Relaxed structures from a DFT study of an O vacancy near the interface of amorphous HfO2 on amorphous In3GaZn2O8

They can include metastable forms and reference structures, such as a clean host or a free molecule. Learned potentials proposed many of the starting structures, and made any amorphous part.

A reaction's end (Ga10H2Hf40In30O159Zn20, charge +2), relaxed in HSE06:
261
Lattice="11 0 0 0 11 0 0 0 26.6804" pbc="T T T"
O 5.237 3.41 0.077
In 1.708 9.237 0.202
O 4.292 5.855 0.43
O 5.012 0.102 0.533
Ga 0.814 4.107 0.735
O 3.488 8.366 0.708
In 9.605 1.821 0.765
O 10.433 5.362 1.016
O 0.552 7.664 1.002
Zn 4.972 1.89 1.188
O 7.14 5.439 1.411
H 8.707 3.281 1.469
Zn 6.984 7.498 1.467
O 7.417 9.701 1.451
O 8.951 7.462 1.593
Zn 5.431 4.648 1.67
In 1.886 0.925 1.847
H 7.286 2.74 1.84
In 9.59 9.493 1.776
O 0.657 10.193 1.822
O 0.533 2.57 1.888
In 4.843 9.594 1.945
O 1.86 5.048 2.048
In 3.486 6.708 2.142
Zn 7.236 0.365 2.376
O 6.639 2.327 2.446
Ga 0.61 6.45 2.414
O 9.22 0.529 2.487
O 3.514 2.146 2.512
In 8.87 5.056 2.523
O 5.322 7.709 2.719
O 3.051 10.415 2.915
Zn 3.09 3.889 3.285
O 4.564 5.151 3.322
O 1.956 7.4 3.333
O 5.719 10.809 3.56
O 10.389 6.048 3.704
In 1.424 9.318 3.699
Zn 4.064 0.799 3.937
In 0.266 3.202 3.921
O 10.204 9.202 3.892
O 9.279 3.448 4.012
Zn 7.625 2.446 4.176
O 7.74 5.714 4.247
O 0.703 1.173 4.335
In 9.854 0.194 4.542
In 5.687 6.662 4.572
In 9.152 7.472 4.619
O 1.91 3.975 4.818
O 7.212 8.195 4.764
O 7.922 0.705 5.047
In 6.567 9.985 5.352
O 3.456 1.296 5.625
O 3.73 6.953 5.613
O 1.778 9.424 5.764
O 7.018 3.16 5.88
Ga 7.76 4.841 5.882
In 1.527 0.911 6.306
In 2.616 5.295 6.267
O 4.689 9.694 6.333
O 6.186 5.713 6.382
O 10.559 0.028 6.546
O 9.82 7.917 6.529
Ga 3.263 8.497 6.501
Ga 4.249 0.357 7.027
Zn 5.42 3.51 7.031
Zn 0.208 9.149 6.976
In 7.584 1.396 7.141
O 9.041 5.206 7.138
O 7.38 10.328 7.245
O 5.528 1.551 7.485
O 1.01 5.474 7.504
O 3.831 4.346 7.587
O 0.888 2.199 7.914
In 10.684 3.94 7.898
Ga 9.164 6.919 7.886
O 2.716 0.201 7.994
O 9.173 2.377 7.953
Zn 6.155 6.136 8.213
O 2.748 8.083 8.219
In 10.288 0.579 8.586
O 7.565 7.423 8.719
O 6.327 4.151 8.83
O 0.414 9.739 8.858
Zn 1.455 6.714 9.008
In 7.034 9.51 9.087
O 10.386 6.955 9.27
Zn 2.144 1.873 9.381
Zn 5.456 1.276 9.533
O 7.362 1.366 9.62
In 2.535 9.71 9.579
O 5.089 10.358 9.57
In 4.281 4.451 9.661
O 8.989 10.048 9.74
In 7.991 3.421 9.801
O 9.989 4.24 9.843
O 3.994 2.422 9.9
O 5.22 6.433 9.9
O 2.615 5.652 10.277
Ga 10.45 8.79 10.26
O 10.397 1.213 10.522
O 1.28 8.044 10.714
O 2.288 0.412 10.761
Ga 9.786 5.923 10.826
In 6.968 6.997 11.065
In 8.486 0.592 11.229
O 1.625 2.949 11.174
O 8.003 5.25 11.213
In 3.727 7.152 11.224
O 6.643 9.006 11.168
O 9.154 7.664 11.314
O 3.561 9.136 11.511
Ga 5.17 10.086 11.54
In 10.593 3.009 11.66
O 8.49 2.692 11.79
Zn 0.729 0.369 11.857
In 3.546 1.886 11.933
O 4.042 4.066 12.076
In 2.007 4.753 12.128
O 10.764 9.681 12.085
O 5.437 0.87 12.152
O 10.855 5.214 12.184
O 5.378 6.729 12.588
In 1.27 8.315 12.807
Zn 8.035 4.181 12.954
O 8.018 10.692 12.989
In 9.085 8.805 13.083
O 10.825 1.494 13.173
O 2.573 6.587 13.155
Ga 4.952 5.069 13.293
O 2.627 0.998 13.571
O 5.199 9.857 13.642
O 6.365 4.062 13.8
O 10.66 7.477 13.861
O 1.22 3.915 13.954
Zn 5.87 8.053 13.999
O 7.719 7.692 14.06
Hf 6.363 0.416 14.209
Zn 3.376 10.353 14.337
O 9.198 4.574 14.431
Hf 10.964 5.574 14.395
O 2.229 8.754 14.646
Zn 9.805 0.728 14.734
Hf 1.205 2.012 14.709
O 4.3 5.287 15.017
O 5.207 1.916 15.089
O 8.081 0.428 15.373
Hf 3.136 6.997 15.36
O 0.515 10.952 15.391
Zn 8.288 6.711 15.569
O 10.459 2.433 15.672
O 4.893 7.981 15.674
Hf 5.825 3.888 15.784
O 1.484 5.917 15.819
O 2.482 2.374 16.235
O 5.87 10.755 16.167
O 10.005 5.943 16.261
O 3.131 10.705 16.285
O 7.488 2.792 16.372
Hf 9.259 3.85 16.448
O 6.955 5.441 16.386
Hf 1.381 9.729 16.68
Hf 4.35 1.199 16.845
O 7.651 7.939 17.049
Hf 5.825 8.934 17.201
Hf 7.798 0.911 17.308
O 4.673 3.391 17.349
O 2.506 7.826 17.265
O 10.815 8.287 17.375
O 0.158 4.118 17.598
Hf 0.656 6.412 17.653
O 9.488 10.684 17.653
Hf 2.039 3.318 17.916
O 9.265 2.084 18.213
O 8.639 4.649 18.222
O 5.959 1.267 18.313
Hf 9.056 8.806 18.33
Hf 7.087 6.02 18.35
O 5.322 7.39 18.427
O 4.509 9.898 18.525
O 7.237 10.025 18.509
O 1.31 10.666 18.472
O 3.383 1.883 18.678
O 2.202 5.187 18.716
O 0.92 2.131 19.118
Hf 10.506 0.565 19.208
O 5.991 4.812 19.345
Hf 5.255 2.993 19.437
Hf 10.069 3.678 19.421
Hf 3.634 8.147 19.381
O 10.705 5.883 19.508
O 8.367 7.187 19.481
O 1.522 7.718 19.741
O 10.033 9.483 19.992
Hf 5.917 10.703 20.02
Hf 2.522 0.672 20.083
O 6.85 2.444 20.489
Hf 1.549 5.781 20.64
O 4.543 1.042 20.726
O 9.847 1.937 20.667
O 8.747 4.508 20.733
O 3.641 6.581 20.672
O 2.744 9.71 20.736
O 5.104 9.035 20.907
O 0.661 0.187 20.987
O 0.509 3.989 21.015
Hf 9.327 6.351 21.124
O 4.318 3.689 21.155
Hf 0.738 9.072 21.174
O 7.352 10.663 21.364
O 2.328 1.925 21.709
O 0.134 6.969 21.893
Hf 0.336 2.14 22.035
Hf 7.503 3.495 21.964
O 8.04 7.608 22.063
Hf 4.407 5.485 22.215
O 6.42 5.206 22.393
O 2.283 5.622 22.548
Hf 4.173 2.148 22.639
Hf 3.936 9.127 22.583
Hf 8.253 9.519 22.603
O 2.007 8.528 22.802
O 10.269 9.4 22.767
O 4.179 0.035 23.112
O 8.868 5.394 23.074
O 6.219 2.349 23.232
O 8.953 2.609 23.2
O 4.874 7.363 23.289
O 0.658 0.69 23.699
O 4.088 4.052 23.657
O 0.487 3.266 23.757
Hf 7.239 6.614 23.752
Hf 1.369 6.857 23.827
O 7.312 8.668 24.219
O 8.658 10.904 24.18
Hf 9.781 4.207 24.469
Hf 7.587 1.67 24.58
O 3.291 1.866 24.601
Hf 10.559 10.261 24.633
O 3.767 9.194 24.836
O 6.144 0.185 24.905
O 10.95 5.914 24.937
O 5.765 5.8 25.073
O 2.861 6.288 25.063
Hf 4.148 0.116 25.243
Hf 1.218 1.949 25.215
O 0.62 8.535 25.185
O 8.076 3.482 25.391
O 8.403 6.301 25.465
Hf 3.872 4.403 25.598
Hf 4.527 7.431 25.611
Hf 7.342 9.893 26.009
O 10.857 0.629 26.138
O 10.682 3.18 26.127
Zn 7.105 4.891 26.239
O 9.344 9.182 26.193
O 2.207 3.547 26.311
Hf 10.021 7.124 26.409
O 2.374 0.303 26.477
O 7.947 0.914 26.521
O 6.083 8.331 26.54

A reaction's end (Ga10H2Hf40In30O159Zn20, charge +2), relaxed in HSE06:
261
Lattice="11 0 0 0 11 0 0 0 26.6804" pbc="T T T"
O 5.238 3.403 0.077
In 1.697 9.202 0.216
O 4.296 5.856 0.366
O 5.045 0.067 0.529
Ga 0.77 4.055 0.716
O 3.486 8.344 0.719
In 9.751 1.584 0.761
H 8.497 3.354 0.841
O 10.393 5.306 0.994
O 0.495 7.652 1.044
Zn 5.028 1.854 1.185
H 8.106 3.014 1.402
O 7.11 5.393 1.433
Zn 6.927 7.438 1.431
O 7.429 9.726 1.457
O 8.893 7.404 1.607
In 1.935 0.891 1.836
O 0.511 2.489 1.835
In 9.562 9.43 1.813
O 0.652 10.18 1.837
Zn 5.733 4.211 2.025
In 4.85 9.568 1.95
O 1.813 4.965 2.064
In 3.596 6.606 2.114
Zn 7.198 0.481 2.285
Ga 0.68 6.439 2.436
O 9.212 0.509 2.483
O 3.507 2.142 2.491
O 6.521 2.386 2.493
In 8.871 5.273 2.533
O 5.353 7.686 2.735
O 3.069 10.407 2.929
Zn 3.097 3.859 3.311
O 2.062 7.369 3.284
O 4.607 5.09 3.353
O 5.739 10.785 3.541
O 9.254 3.445 3.598
O 10.443 6.119 3.739
In 1.461 9.271 3.685
In 0.243 3.269 3.839
Zn 4.123 0.821 3.908
O 10.216 9.208 3.907
Zn 7.585 2.503 4.096
O 7.78 5.758 4.316
O 0.658 1.272 4.359
In 9.868 0.211 4.544
In 5.696 6.694 4.604
In 9.176 7.511 4.703
O 1.877 3.987 4.819
O 7.226 8.212 4.824
O 7.95 0.766 5.033
In 6.59 10.031 5.334
O 3.466 1.321 5.587
O 3.745 6.958 5.622
O 1.796 9.393 5.741
O 7.072 3.194 5.864
Ga 7.745 4.888 5.947
In 1.533 1.01 6.291
In 2.619 5.301 6.265
O 4.707 9.714 6.325
O 6.158 5.723 6.412
Ga 3.287 8.512 6.498
O 10.599 0.05 6.551
O 9.854 7.964 6.586
Ga 4.251 0.383 6.993
Zn 5.434 3.528 7.022
Zn 0.27 9.185 6.994
In 7.61 1.429 7.112
O 9.061 5.25 7.157
O 7.404 10.361 7.232
O 5.545 1.57 7.453
O 1.02 5.507 7.507
O 3.826 4.334 7.581
O 0.904 2.243 7.925
In 10.701 3.974 7.921
Ga 9.182 6.956 7.923
O 2.721 0.235 7.965
O 9.191 2.405 7.953
Zn 6.16 6.167 8.239
O 2.768 8.109 8.22
In 10.301 0.594 8.585
O 7.572 7.449 8.728
O 6.34 4.169 8.821
O 0.444 9.764 8.88
Zn 1.474 6.741 9.016
In 7.045 9.542 9.075
O 10.407 6.972 9.297
Zn 2.159 1.897 9.384
Zn 5.466 1.293 9.501
O 7.371 1.377 9.614
In 2.572 9.742 9.569
O 5.09 10.377 9.561
In 4.287 4.465 9.655
O 9.006 10.061 9.733
In 7.997 3.433 9.803
O 4.012 2.437 9.9
O 9.992 4.26 9.856
O 5.225 6.445 9.915
O 2.623 5.66 10.276
Ga 10.471 8.809 10.272
O 10.406 1.227 10.52
O 1.305 8.053 10.726
O 2.307 0.434 10.755
Ga 9.789 5.939 10.845
In 6.973 7.023 11.083
In 8.495 0.603 11.226
O 1.631 2.962 11.173
O 8.003 5.268 11.218
In 3.723 7.169 11.23
O 6.654 9.033 11.156
O 9.159 7.682 11.323
O 3.577 9.156 11.508
Ga 5.182 10.105 11.536
In 10.6 3.019 11.667
O 8.495 2.703 11.788
Zn 0.745 0.38 11.851
In 3.563 1.899 11.934
O 4.047 4.075 12.079
In 2.013 4.762 12.13
O 10.777 9.692 12.088
O 5.45 0.882 12.158
O 10.861 5.225 12.192
O 5.379 6.743 12.594
In 1.273 8.321 12.816
Zn 8.034 4.188 12.953
O 8.029 10.702 12.987
In 9.094 8.819 13.093
O 10.828 1.496 13.169
O 2.578 6.592 13.158
Ga 4.956 5.08 13.295
O 2.63 1.002 13.564
O 5.207 9.864 13.645
O 6.365 4.066 13.8
O 10.663 7.485 13.869
O 1.22 3.917 13.952
Zn 5.873 8.062 14.008
O 7.723 7.694 14.054
Hf 6.369 0.421 14.21
Zn 3.381 10.359 14.335
O 9.199 4.576 14.429
Hf 10.965 5.577 14.398
O 2.236 8.757 14.648
Zn 9.808 0.727 14.734
Hf 1.207 2.013 14.705
O 4.302 5.288 15.02
O 5.205 1.915 15.087
O 8.085 0.421 15.372
Hf 3.137 6.996 15.364
O 0.519 10.95 15.387
Zn 8.286 6.709 15.565
O 10.459 2.432 15.666
O 4.893 7.983 15.676
Hf 5.823 3.884 15.783
O 1.484 5.913 15.818
O 2.482 2.37 16.232
O 5.877 10.758 16.172
O 10.003 5.941 16.263
O 3.135 10.702 16.285
O 7.486 2.786 16.367
Hf 9.256 3.846 16.445
O 6.958 5.435 16.383
Hf 1.384 9.724 16.677
Hf 4.35 1.199 16.845
O 7.646 7.936 17.044
Hf 5.822 8.934 17.205
Hf 7.792 0.904 17.306
O 4.672 3.385 17.349
O 2.503 7.82 17.259
O 10.815 8.283 17.371
O 0.154 4.11 17.595
O 9.482 10.676 17.646
Hf 0.657 6.409 17.653
Hf 2.031 3.31 17.913
O 9.261 2.076 18.209
O 8.636 4.64 18.22
O 5.952 1.262 18.315
Hf 7.083 6.012 18.348
Hf 9.054 8.799 18.322
O 5.322 7.38 18.427
O 4.506 9.889 18.529
O 7.234 10.02 18.514
O 1.308 10.66 18.468
O 3.376 1.879 18.678
O 2.203 5.175 18.712
O 0.912 2.123 19.116
Hf 10.501 0.555 19.203
O 5.992 4.8 19.341
Hf 5.246 2.987 19.44
Hf 10.063 3.667 19.418
Hf 3.644 8.131 19.394
O 10.703 5.87 19.503
O 8.367 7.179 19.475
O 1.524 7.702 19.734
O 10.033 9.474 19.979
Hf 5.909 10.697 20.023
Hf 2.515 0.665 20.083
O 6.841 2.426 20.487
Hf 1.549 5.763 20.636
O 4.532 1.033 20.725
O 9.837 1.925 20.663
O 8.74 4.493 20.734
O 3.639 6.563 20.684
O 2.735 9.7 20.737
O 5.092 9.024 20.904
O 0.652 0.175 20.98
O 0.502 3.974 21.013
Hf 9.322 6.336 21.118
O 4.321 3.679 21.168
Hf 0.733 9.055 21.159
O 7.336 10.646 21.375
O 2.32 1.913 21.713
O 0.131 6.95 21.879
Hf 0.323 2.129 22.031
Hf 7.492 3.477 21.961
O 8.028 7.585 22.062
Hf 4.397 5.472 22.249
O 6.418 5.186 22.397
O 2.269 5.59 22.544
Hf 4.169 2.138 22.645
Hf 3.919 9.118 22.583
Hf 8.231 9.494 22.609
O 10.251 9.357 22.744
O 1.984 8.518 22.805
O 4.199 0.021 23.114
O 8.878 5.379 23.075
O 6.217 2.32 23.227
O 8.947 2.59 23.203
O 4.849 7.362 23.276
O 0.641 0.658 23.673
O 4.084 4.029 23.684
O 0.465 3.239 23.772
Hf 7.25 6.583 23.763
Hf 1.352 6.831 23.816
O 7.317 8.635 24.234
O 8.669 10.873 24.184
Hf 9.742 4.188 24.487
Hf 7.589 1.654 24.579
O 3.266 1.825 24.591
Hf 10.566 10.198 24.598
O 3.749 9.188 24.832
O 6.163 0.171 24.917
O 10.945 5.872 24.95
O 5.751 5.806 25.034
O 2.841 6.292 25.036
Hf 4.158 0.093 25.248
Hf 1.227 1.911 25.181
O 0.607 8.476 25.197
O 8.01 3.493 25.361
O 8.393 6.245 25.485
Hf 3.863 4.393 25.643
Hf 4.508 7.417 25.599
Hf 7.348 9.872 26.024
O 10.95 0.508 26.11
O 10.606 3.076 26.14
O 9.342 9.139 26.207
O 2.159 3.537 26.282
Zn 6.947 4.833 26.26
Hf 10.012 7.082 26.394
O 2.415 0.265 26.494
O 8.004 0.902 26.522
O 6.071 8.324 26.548

A reaction's end (Ga10H2Hf40In30O159Zn20, charge +2), relaxed in r2SCAN:
261
Lattice="11 0 0 0 11 0 0 0 26.6804" pbc="T T T"
O 5.247 3.377 0.047
In 1.704 9.253 0.211
O 4.286 5.821 0.43
O 5.046 0.071 0.51
Ga 0.813 4.108 0.731
O 3.474 8.339 0.713
In 9.599 1.821 0.768
O 10.436 5.366 1.002
O 0.517 7.695 1.039
Zn 4.96 1.86 1.156
O 7.105 5.421 1.402
H 8.691 3.293 1.467
Zn 6.974 7.471 1.47
O 7.406 9.68 1.461
O 8.933 7.419 1.63
Zn 5.41 4.596 1.671
H 7.268 2.755 1.826
In 9.585 9.468 1.781
O 0.648 10.209 1.834
In 1.857 0.945 1.9
O 0.496 2.595 1.892
In 4.851 9.572 1.94
O 1.858 5.035 2.061
In 3.48 6.68 2.152
Zn 7.228 0.375 2.333
O 6.612 2.337 2.428
Ga 0.604 6.443 2.422
O 9.205 0.527 2.477
O 3.525 2.146 2.496
In 8.85 5.041 2.505
O 5.324 7.684 2.716
O 3.063 10.409 2.918
Zn 3.096 3.861 3.31
O 4.568 5.12 3.334
O 1.949 7.376 3.365
O 5.732 10.816 3.538
O 10.41 5.971 3.723
In 1.428 9.312 3.703
Zn 4.089 0.797 3.924
In 0.242 3.27 3.93
O 10.205 9.193 3.895
O 9.237 3.422 4.042
Zn 7.576 2.427 4.165
O 7.735 5.706 4.235
O 0.728 1.196 4.282
In 9.861 0.217 4.519
In 5.694 6.654 4.574
In 9.162 7.448 4.607
O 1.922 3.954 4.845
O 7.221 8.187 4.76
O 7.919 0.708 5.05
In 6.581 9.988 5.34
O 3.48 1.34 5.595
O 3.748 6.972 5.602
O 1.788 9.446 5.772
O 7 3.152 5.875
Ga 7.77 4.823 5.871
In 1.537 0.952 6.273
In 2.628 5.317 6.265
O 4.695 9.713 6.32
O 6.19 5.697 6.39
O 10.566 0.054 6.525
O 9.827 7.939 6.521
Ga 3.276 8.512 6.499
Ga 4.252 0.383 7
Zn 5.412 3.522 7.019
Zn 0.215 9.166 6.968
In 7.588 1.396 7.146
O 9.046 5.223 7.127
O 7.39 10.319 7.247
O 5.527 1.562 7.498
O 1.008 5.523 7.492
O 3.816 4.327 7.592
O 0.894 2.222 7.907
In 10.693 3.969 7.888
Ga 9.164 6.942 7.877
O 2.718 0.235 7.971
O 9.165 2.408 7.971
Zn 6.164 6.146 8.214
O 2.784 8.083 8.223
In 10.303 0.594 8.576
O 7.569 7.43 8.727
O 6.329 4.157 8.82
O 0.44 9.752 8.843
Zn 1.46 6.738 9.004
In 7.017 9.522 9.093
O 10.391 6.974 9.263
Zn 2.151 1.894 9.367
Zn 5.443 1.264 9.534
O 7.35 1.331 9.609
In 2.578 9.736 9.564
O 5.023 10.345 9.59
In 4.295 4.457 9.668
O 9.002 10.043 9.728
In 7.995 3.415 9.792
O 10.008 4.256 9.847
O 3.997 2.42 9.898
O 5.233 6.458 9.896
Ga 10.463 8.799 10.247
O 2.612 5.657 10.263
O 10.406 1.224 10.518
O 1.3 8.045 10.698
O 2.294 0.431 10.75
Ga 9.793 5.935 10.822
In 6.985 7.019 11.085
In 8.494 0.579 11.229
O 1.632 2.957 11.175
O 8.007 5.248 11.212
In 3.723 7.174 11.208
O 6.645 9.041 11.179
O 9.161 7.674 11.322
O 3.53 9.157 11.587
Ga 5.155 10.095 11.573
In 10.591 3.023 11.664
Zn 0.742 0.381 11.85
O 8.477 2.686 11.789
In 3.548 1.898 11.94
O 4.056 4.081 12.066
In 2.009 4.771 12.128
O 10.777 9.697 12.07
O 5.45 0.883 12.166
O 10.856 5.237 12.194
O 5.377 6.752 12.59
In 1.308 8.357 12.801
Zn 8.046 4.191 12.947
O 8.035 10.698 13.012
In 9.11 8.813 13.106
O 10.818 1.491 13.168
O 2.572 6.597 13.173
Ga 4.968 5.082 13.286
O 2.617 0.989 13.575
O 5.209 9.858 13.657
O 6.379 4.069 13.799
O 10.688 7.506 13.877
O 1.215 3.918 13.961
O 7.721 7.654 14.029
Zn 5.879 8.056 14.015
Hf 6.365 0.428 14.218
Zn 3.385 10.357 14.34
O 9.205 4.582 14.425
Hf 10.972 5.596 14.401
Zn 9.791 0.715 14.706
Hf 1.194 2.017 14.712
O 2.239 8.762 14.674
O 4.299 5.285 15.011
O 5.194 1.925 15.086
O 8.083 0.418 15.385
Hf 3.145 6.994 15.362
O 0.5 10.943 15.378
Zn 8.287 6.705 15.561
O 10.441 2.417 15.671
O 4.901 7.982 15.68
Hf 5.819 3.89 15.781
O 1.49 5.921 15.836
O 2.477 2.376 16.232
O 5.862 10.758 16.167
O 9.999 5.951 16.267
O 3.125 10.71 16.287
O 7.485 2.794 16.365
Hf 9.259 3.852 16.44
O 6.946 5.449 16.38
Hf 1.37 9.73 16.669
Hf 4.346 1.195 16.847
O 7.654 7.949 17.029
Hf 5.829 8.941 17.207
Hf 7.802 0.914 17.315
O 2.531 7.827 17.294
O 4.659 3.413 17.355
O 10.822 8.288 17.367
O 0.159 4.116 17.592
O 9.501 10.681 17.644
Hf 0.659 6.416 17.669
Hf 2.044 3.319 17.917
O 9.26 2.083 18.218
O 8.627 4.641 18.22
O 5.958 1.276 18.306
Hf 7.079 6.02 18.347
Hf 9.058 8.804 18.32
O 5.319 7.389 18.427
O 4.505 9.908 18.529
O 7.245 10.03 18.515
O 1.313 10.659 18.471
O 3.38 1.874 18.676
O 2.207 5.187 18.726
O 0.915 2.129 19.115
Hf 10.506 0.558 19.209
Hf 3.604 8.146 19.34
Hf 5.249 2.998 19.431
Hf 10.065 3.673 19.419
O 5.989 4.822 19.365
O 10.693 5.87 19.507
O 8.362 7.186 19.472
O 1.489 7.707 19.726
O 10.024 9.474 19.993
Hf 5.93 10.713 20.033
Hf 2.527 0.66 20.082
O 6.85 2.44 20.48
Hf 1.54 5.771 20.645
O 4.546 1.047 20.729
O 9.838 1.929 20.669
O 8.745 4.504 20.736
O 3.631 6.607 20.671
O 2.746 9.69 20.724
O 5.133 9.057 20.924
O 0.659 0.174 20.992
O 0.506 3.98 21.022
O 4.294 3.691 21.137
Hf 9.315 6.352 21.126
Hf 0.73 9.063 21.175
O 7.376 10.699 21.371
O 2.322 1.918 21.708
O 0.123 6.961 21.896
Hf 0.327 2.127 22.041
Hf 7.505 3.483 21.961
O 8.018 7.609 22.055
Hf 4.408 5.487 22.194
O 6.418 5.194 22.386
O 2.281 5.617 22.549
Hf 4.164 2.15 22.634
Hf 3.937 9.116 22.572
Hf 8.243 9.519 22.606
O 1.998 8.525 22.804
O 10.259 9.389 22.769
O 4.158 0.029 23.105
O 8.865 5.399 23.084
O 6.214 2.342 23.226
O 8.966 2.594 23.194
O 4.871 7.351 23.289
O 4.084 4.056 23.639
O 0.661 0.673 23.706
O 0.501 3.259 23.758
Hf 7.226 6.612 23.756
Hf 1.364 6.851 23.829
O 7.292 8.668 24.222
O 8.655 10.902 24.191
Hf 9.787 4.191 24.459
Hf 7.579 1.664 24.581
O 3.294 1.877 24.601
Hf 10.55 10.248 24.638
O 3.756 9.184 24.844
O 6.136 0.178 24.882
O 10.94 5.904 24.939
O 5.756 5.784 25.069
O 2.844 6.274 25.07
Hf 4.14 0.109 25.234
Hf 1.219 1.932 25.226
O 0.605 8.515 25.196
O 8.072 3.483 25.383
O 8.38 6.322 25.482
Hf 3.87 4.376 25.587
Hf 4.512 7.412 25.615
Hf 7.315 9.885 26.018
O 10.853 0.609 26.148
O 10.675 3.17 26.121
Zn 7.092 4.881 26.234
O 9.32 9.17 26.203
O 2.205 3.536 26.318
Hf 10.017 7.115 26.404
O 2.383 0.321 26.489
O 7.917 0.916 26.539
O 6.068 8.312 26.55
